Relaxed structures: R-3m LaCuO2(01-12) on Cmcm KCuO2(010)

3 cells of LaCuO2(01-12) on 3 of KCuO2(010), with [20-2-1] along [10-1]; the film is strained by +4.0% and −3.6% in the plane and −0.2% along its normal. The learned potential PET-MAD placed the film on the substrate, for up to three pairs of terminations. DFT then relaxed up to 6 Å on each side of the interface, with the rest of the substrate held and the rest of the film rigid, and the same atoms of each slab alone.

The interface (42 Cu, 24 K, 18 La and 84 O atoms), relaxed in r2SCAN+rVV10:
168
Lattice="4.301 5.4063 0 -8.6021 5.4063 0 0 0 53.76" pbc="T T F"
K -2.145 1.352 7.372
K -6.446 6.758 7.372
K -2.145 6.758 7.372
O 0.006 0.027 8.287
O 0.005 2.677 8.289
O -4.295 5.434 8.287
O 0.006 5.434 8.287
O -4.296 8.083 8.289
O 0.005 8.083 8.289
Cu 0.002 1.351 9.54
Cu -4.299 4.055 9.469
Cu 0.002 4.055 9.469
Cu -4.299 6.758 9.54
Cu 0.003 6.758 9.54
Cu -4.299 9.462 9.469
O -4.303 2.732 10.72
O -0.001 2.732 10.72
O -4.3 5.377 10.721
O 0.001 5.377 10.721
O -4.303 8.139 10.72
O -4.3 10.783 10.721
K -6.446 4.053 11.806
K -2.145 4.053 11.806
K 2.156 4.053 11.806
K 0 1.352 12.971
K -4.301 6.758 12.971
K 0 6.758 12.971
O -2.151 2.678 14.062
O -6.452 5.432 14.062
O -2.151 5.432 14.062
O 2.151 5.432 14.062
O -6.451 8.084 14.062
O -2.15 8.084 14.062
Cu -2.151 1.352 15.315
Cu -6.452 4.055 15.255
Cu -2.151 4.055 15.255
Cu 2.15 4.055 15.255
Cu -6.452 6.758 15.315
Cu -2.151 6.758 15.315
O -2.151 2.729 16.508
O 2.151 2.729 16.508
O -6.452 5.381 16.508
O -2.151 5.381 16.508
O 2.151 5.381 16.508
O -2.151 8.135 16.508
K -4.301 4.055 17.599
K 0 4.055 17.599
K -4.301 9.461 17.599
K -2.151 1.352 18.767
K -6.452 6.758 18.767
K -2.151 6.758 18.767
O 0 0.025 19.857
O 0 2.678 19.857
O -4.301 5.432 19.857
O 0 5.432 19.857
O -4.301 8.084 19.857
O 0 8.084 19.857
Cu 0 1.352 21.11
Cu -4.301 4.055 21.051
Cu 0 4.055 21.051
Cu -4.301 6.758 21.11
Cu 0 6.758 21.11
Cu -4.301 9.461 21.051
O -4.301 2.729 22.304
O 0 2.729 22.304
O -4.301 5.381 22.304
O 0 5.381 22.304
O -4.301 8.135 22.304
O -4.301 10.787 22.304
K -6.452 4.055 23.394
K -2.151 4.055 23.394
K 2.15 4.055 23.394
K -0.074 1.297 24.522
K 0.045 6.799 24.465
K -4.292 6.747 24.63
O -2.042 2.65 25.62
O 1.895 5.326 25.668
O -6.553 5.366 25.676
O -1.825 5.422 25.689
O -2.036 8.025 25.709
O 2.051 2.622 25.753
Cu -1.681 3.991 26.822
Cu 1.935 6.731 26.84
Cu 1.675 3.999 26.902
Cu -6.814 6.669 26.928
Cu -2.295 9.392 26.867
Cu -1.815 6.708 26.965
O -2.005 2.669 28.01
O 1.522 2.594 28.139
O -7.078 5.264 28.074
O -1.549 5.32 28.118
O 1.545 5.407 28.051
K -4.002 4.388 28.243
O -2.02 8.104 28.16
K -4.549 8.524 28.66
K -0.665 0.885 29.165
O -5.039 5.776 30.213
La 0.104 5.328 30.294
O 0.494 7.703 30.276
O 2.142 4.121 30.553
La -6.79 7.236 30.729
La -1.451 8.87 30.656
Cu -2.182 2.759 30.838
Cu -3.46 6.138 30.933
O -0.412 2.965 31.172
O -7.554 4.967 31.423
O -1.797 6.571 31.376
Cu -4.982 9.852 31.498
O 0.462 5.378 32.885
O -5.275 3.639 32.966
O -6.69 7.328 33.074
Cu 2.126 5.747 33.505
La -0.146 3.15 33.614
Cu -3.634 4.07 33.575
Cu -5.027 7.782 33.617
La -1.381 6.743 33.702
La -7.13 5.011 33.781
O -0.625 0.82 34.317
O -2.054 4.466 34.335
O -3.413 8.091 34.339
O 0.03 3.189 36.126
O -7.138 4.991 36.126
O -1.404 6.793 36.126
La -0.494 0.9 36.781
Cu 1.656 3.6 36.779
La -1.927 4.504 36.781
Cu -5.512 5.402 36.779
Cu 0.222 7.204 36.779
La -3.361 8.108 36.781
O -2.455 2.217 37.434
O -3.889 5.821 37.434
O -5.323 9.425 37.434
O -0.402 1.026 39.21
O -1.836 4.63 39.21
O -3.269 8.234 39.21
La -2.359 2.341 39.865
Cu -0.21 5.041 39.862
La -3.793 5.945 39.865
Cu -7.378 6.843 39.862
Cu -1.643 8.645 39.862
La -5.227 9.55 39.865
O -4.321 3.658 40.518
O 1.414 5.46 40.518
O -5.755 7.262 40.518
O -2.282 2.385 42.282
O -3.716 5.989 42.282
O -5.15 9.593 42.282
Cu -0.66 2.791 42.932
La -4.219 3.699 42.949
La 1.516 5.501 42.949
Cu -2.093 6.395 42.932
La -5.653 7.303 42.949
Cu -3.527 9.999 42.932
O 0.963 3.194 43.599
O -6.206 4.996 43.599
O -0.471 6.798 43.599
O -4.157 3.737 45.337
O 1.578 5.539 45.337
O -5.591 7.341 45.337
Cu -2.486 4.14 45.845
Cu 3.248 5.942 45.845
Cu -3.92 7.744 45.845
La 0.956 3.206 45.939
La -6.213 5.008 45.939
La -0.478 6.81 45.939
O 0.579 0.956 46.424
O -0.855 4.56 46.424
O -2.288 8.164 46.424

The strained slab of R-3m LaCuO2(01-12) alone (18 Cu, 18 La and 36 O atoms), relaxed in r2SCAN+rVV10:
72
Lattice="4.301 5.4063 0 -8.6021 5.4063 0 0 0 30.24" pbc="T T F"
O -3.374 2.225 6.983
O 2.36 4.026 6.982
O -4.809 5.828 6.983
La -5.188 3.585 7.501
La 0.549 5.388 7.502
La -6.621 7.189 7.501
Cu -1.747 2.65 7.562
Cu -3.181 6.251 7.56
Cu -4.615 9.856 7.56
O -0.083 3.055 8.075
O -7.252 4.856 8.075
O -1.517 6.656 8.073
O -5.186 3.594 9.843
O 0.549 5.399 9.844
O -6.619 7.2 9.843
La -0.012 3.088 10.488
Cu -3.566 3.995 10.496
La -7.181 4.89 10.488
Cu 2.169 5.8 10.497
La -1.449 6.691 10.487
Cu -4.999 7.601 10.497
O -0.518 0.797 11.151
O -1.953 4.4 11.151
O -3.386 8.005 11.151
O 0.106 3.137 12.927
O -7.063 4.939 12.927
O -1.328 6.741 12.927
La -0.418 0.848 13.582
Cu 1.732 3.548 13.58
La -1.852 4.452 13.582
Cu -5.437 5.35 13.58
Cu 0.298 7.152 13.58
La -3.285 8.057 13.582
O -2.38 2.165 14.235
O -3.813 5.769 14.235
O -5.247 9.373 14.235
O -0.326 0.974 16.011
O -1.76 4.578 16.011
O -3.193 8.182 16.011
La -2.284 2.289 16.666
Cu -0.134 4.989 16.664
La -3.717 5.894 16.666
Cu -7.302 6.791 16.664
Cu -1.568 8.593 16.664
La -5.151 9.498 16.666
O -4.245 3.606 17.319
O 1.489 5.408 17.319
O -5.679 7.21 17.319
O -2.207 2.333 19.084
O -3.64 5.937 19.084
O -5.074 9.541 19.084
Cu -0.584 2.739 19.733
La -4.143 3.647 19.75
La 1.591 5.45 19.75
Cu -2.018 6.343 19.733
La -5.577 7.252 19.75
Cu -3.451 9.948 19.733
O 1.038 3.142 20.4
O -6.13 4.944 20.4
O -0.395 6.746 20.4
O -4.081 3.685 22.138
O 1.653 5.487 22.138
O -5.515 7.289 22.138
Cu -2.411 4.088 22.646
Cu 3.324 5.89 22.646
Cu -3.844 7.692 22.646
La 1.031 3.154 22.74
La -6.137 4.956 22.74
La -0.402 6.758 22.74
O 0.655 0.904 23.225
O -0.779 4.508 23.225
O -2.213 8.112 23.225
